Relaxed surfaces of NiRhBe2 (Fm-3m)

Miller indices refer to the conventional cell with roughly a = 5.4 Å. A slab's termination, or an adsorbate's site, needn't be the most stable one. Unless it was free, the lattice is the bulk crystal's, which may come from another functional.

A (110) slab (10 Be, 5 Ni and 5 Rh atoms), relaxed in RPBE:
20
Lattice="3.8439 0 0 0 5.4361 0 0 0 22.0278" pbc="T T F"
Ni 0 0 7.225
Rh 0 2.718 7.171
Be 1.922 1.371 7.25
Be 1.922 4.066 7.25
Rh 1.922 0 9.101
Be 0 1.39 9.066
Ni 1.922 2.718 9.104
Be 0 4.047 9.066
Ni 0 0 11.014
Be 1.922 1.36 11.014
Rh 0 2.718 11.014
Be 1.922 4.076 11.014
Rh 1.922 0 12.926
Ni 1.922 2.718 12.924
Be 0 1.39 12.962
Be 0 4.047 12.962
Ni 0 0 14.803
Be 1.922 1.371 14.778
Be 1.922 4.066 14.778
Rh 0 2.718 14.857

A (110) slab with CO added as an adsorbate (20 Be, 1 C, 10 Ni, 1 O and 10 Rh atoms), relaxed in RPBE with the first 24 atoms held:
42
Lattice="3.8439 5.4361 0 -3.8439 5.4361 0 0 0 22.0278" pbc="T T F"
Rh 0 2.718 5.921
Rh 0 8.154 5.921
Ni 0 0 5.975
Be -1.922 4.066 6
Be 1.922 4.066 6
Ni 0 5.436 5.975
Be -1.922 6.807 6
Be 1.922 6.807 6
Be 0 1.39 7.816
Be 0 4.047 7.816
Be 0 6.826 7.816
Be 0 9.483 7.816
Ni -1.922 2.718 7.854
Ni 1.922 2.718 7.854
Rh -1.922 5.436 7.851
Rh 1.922 5.436 7.851
Ni 0 0 9.764
Rh 0 2.718 9.764
Be -1.922 4.076 9.764
Be 1.922 4.076 9.764
Ni 0 5.436 9.764
Be -1.922 6.797 9.764
Be 1.922 6.797 9.764
Rh 0 8.154 9.764
Be 0 1.377 11.702
Ni -1.895 2.718 11.684
Ni 1.895 2.718 11.683
Be 0 4.059 11.703
Rh -1.922 5.436 11.68
Rh 1.922 5.436 11.68
Be 0 6.818 11.696
Be 0 9.491 11.696
Be -1.908 4.068 13.537
Be 1.909 4.069 13.537
Ni 0 5.448 13.544
Be -1.935 6.803 13.537
Be 1.936 6.804 13.537
Ni 0 10.86 13.544
Rh 0 8.154 13.567
Rh 0.001 2.717 13.776
C 0.002 2.713 15.662
O 0.003 2.711 16.822

A (110) slab with CO added as an adsorbate (20 Be, 1 C, 10 Ni, 1 O and 10 Rh atoms), relaxed in RPBE with the first 24 atoms held:
42
Lattice="3.8439 5.4361 0 -3.8439 5.4361 0 0 0 22.0278" pbc="T T F"
Rh 0 2.718 5.921
Rh 0 8.154 5.921
Ni 0 0 5.975
Be -1.922 4.066 6
Be 1.922 4.066 6
Ni 0 5.436 5.975
Be -1.922 6.807 6
Be 1.922 6.807 6
Be 0 1.39 7.816
Be 0 4.047 7.816
Be 0 6.826 7.816
Be 0 9.483 7.816
Ni -1.922 2.718 7.854
Ni 1.922 2.718 7.854
Rh -1.922 5.436 7.851
Rh 1.922 5.436 7.851
Ni 0 0 9.764
Rh 0 2.718 9.764
Be -1.922 4.076 9.764
Be 1.922 4.076 9.764
Ni 0 5.436 9.764
Be -1.922 6.797 9.764
Be 1.922 6.797 9.764
Rh 0 8.154 9.764
Be 0 1.381 11.737
Ni -1.922 2.718 11.667
Ni 1.922 2.718 11.667
Be 0 4.051 11.702
Rh -1.945 5.436 11.678
Rh 1.945 5.436 11.678
Be 0 6.821 11.702
Be 0 9.49 11.737
Be -1.939 4.069 13.521
Be 1.939 4.068 13.521
Ni 0 5.436 13.511
Be -1.939 6.803 13.521
Be 1.939 6.803 13.521
Rh 0 2.749 13.599
Rh 0 8.122 13.599
Ni 3.844 5.435 13.701
C -0.002 10.865 15.465
O -0.002 10.861 16.625
